Relaxed structures: Sr0.5Pb0.5GeO3/CaSnO3 on NdGaO3(001)

Each layer is strained to the substrate's lattice, and an alloy is one ordered cell. In a superlattice, the layers' middles were held while the interfaces relaxed.

Bulk Sr0.5Pb0.5GeO3, strained in its (001) plane, started from a⁻a⁻c⁻ tilts (Sr0.5Pb0.5GeO3), relaxed in r2SCAN:
{"group": "Pmma", "cell": {"a": 7.574, "b": 5.47, "c": 5.47}, "sites": [["Ge", "2a", 0, 0, 0], ["Ge", "2d", 0, 0.5, 0.5], ["O", "2e", 0.25, 0, 0.0021], ["O", "2f", 0.25, 0.5, 0.4982], ["O", "8l", 0.001, 0.2464, 0.7465], ["Pb", "2f", 0.25, 0.5, 0.9998], ["Sr", "2e", 0.25, 0, 0.4997]]}

A superlattice of the two layers (11 Ca, 13 Ge, 72 O, 6 Pb, 11 Sn and 7 Sr atoms), relaxed in r2SCAN:
120
Lattice="5.47 0 0 0 5.47 0 0 0 46.7215" pbc="T T T"
Ge 2.689 2.722 0.138
Sn 0.018 5.433 0.099
O 3.837 1.221 0.35
O 4.225 3.851 0.392
Ca 5.426 2.499 1.97
O 2.281 2.853 1.995
Ca 2.76 5.226 1.965
O 0.46 0.146 2.066
O 3.765 1.03 3.618
O 4.426 3.77 3.613
Sn 2.746 2.722 4.027
Sn 5.444 5.46 4.057
O 1.061 1.652 4.444
O 1.665 4.381 4.432
Ca 2.66 0.262 6.021
O 3.275 2.545 6.035
Ca 0.065 2.993 6.028
O 4.921 5.277 6.044
O 1.066 1.661 7.607
O 1.669 4.396 7.607
Sn 0 0 8.039
Sn 2.735 2.735 8.039
O 3.801 1.074 8.471
O 4.404 3.809 8.471
O 0.541 0.183 10.049
Ca 5.406 2.467 10.049
O 2.194 2.918 10.049
Ca 2.799 5.202 10.049
O 3.801 1.074 11.627
O 4.404 3.809 11.627
Sn 0 0 12.058
Sn 2.735 2.735 12.058
O 1.066 1.661 12.49
O 1.669 4.396 12.49
Ca 2.671 0.268 14.068
O 3.276 2.552 14.068
Ca 0.064 3.003 14.068
O 4.929 5.287 14.068
O 1.067 1.658 15.627
O 1.664 4.398 15.656
Sn 5.46 0.009 16.073
Sn 2.735 2.734 16.071
O 3.79 1.073 16.513
O 4.402 3.813 16.521
O 0.502 0.211 18.076
Ca 5.398 2.497 18.121
O 2.209 2.878 18.07
Ca 2.78 5.204 18.114
O 3.781 1.067 19.782
O 4.384 3.817 19.75
Sn 0.023 0.001 20.083
Sn 2.684 2.727 20.084
O 1.727 4.468 20.291
O 0.978 1.741 20.501
Sr 2.736 0.07 22.192
O 3.063 2.755 22.161
O 5.248 5.32 22.168
Ca 5.443 2.827 22.315
O 1.339 1.407 23.831
O 1.394 4.108 23.887
Ge 5.454 0.01 24.008
Ge 2.753 2.754 24.004
O 4.104 1.357 24.105
O 4.112 4.102 24.18
O 0.153 0.026 25.898
Sr 2.735 0.003 25.916
O 2.629 2.699 25.902
Pb 5.456 2.734 25.92
O 4.093 1.348 27.744
O 4.089 4.125 27.722
Ge 0.017 0.001 27.792
Ge 2.724 2.731 27.791
O 1.396 4.123 27.844
O 1.398 1.343 27.87
O 2.789 2.743 29.682
Pb 5.467 2.734 29.691
Sr 2.747 5.467 29.688
O 5.419 5.463 29.684
Ge 0 0 31.574
O 1.387 1.348 31.565
O 4.084 1.349 31.586
Ge 2.735 2.735 31.574
O 1.386 4.121 31.562
O 4.083 4.122 31.584
Sr 2.733 0 33.468
O 2.72 2.736 33.468
Pb 5.468 2.734 33.468
O 0.016 5.469 33.468
O 4.084 1.349 35.349
Ge 0 0 35.361
O 1.387 1.348 35.371
Ge 2.735 2.735 35.361
O 1.386 4.121 35.373
O 4.083 4.122 35.351
Sr 2.737 0 37.254
O 5.454 0.001 37.254
Pb 0.001 2.736 37.254
O 2.75 2.734 37.254
Ge 0.007 0.005 39.139
O 1.385 1.356 39.106
Ge 2.728 2.744 39.148
O 1.386 4.129 39.1
O 4.084 1.355 39.181
O 4.082 4.133 39.176
O 0.097 0.015 41.028
Sr 2.725 0.016 41.022
Pb 0.002 2.736 41.02
O 2.651 2.752 41.034
O 4.097 1.381 42.815
O 4.067 4.158 42.827
Ge 5.452 0.006 42.906
Ge 2.758 2.761 42.945
O 1.383 1.378 43.006
O 1.386 4.147 43.008
Sr 2.733 0.06 44.775
O 5.292 0.051 44.776
Pb 0.02 2.727 44.759
O 2.923 2.725 44.832
O 1.218 1.619 46.611
O 1.666 4.273 46.614
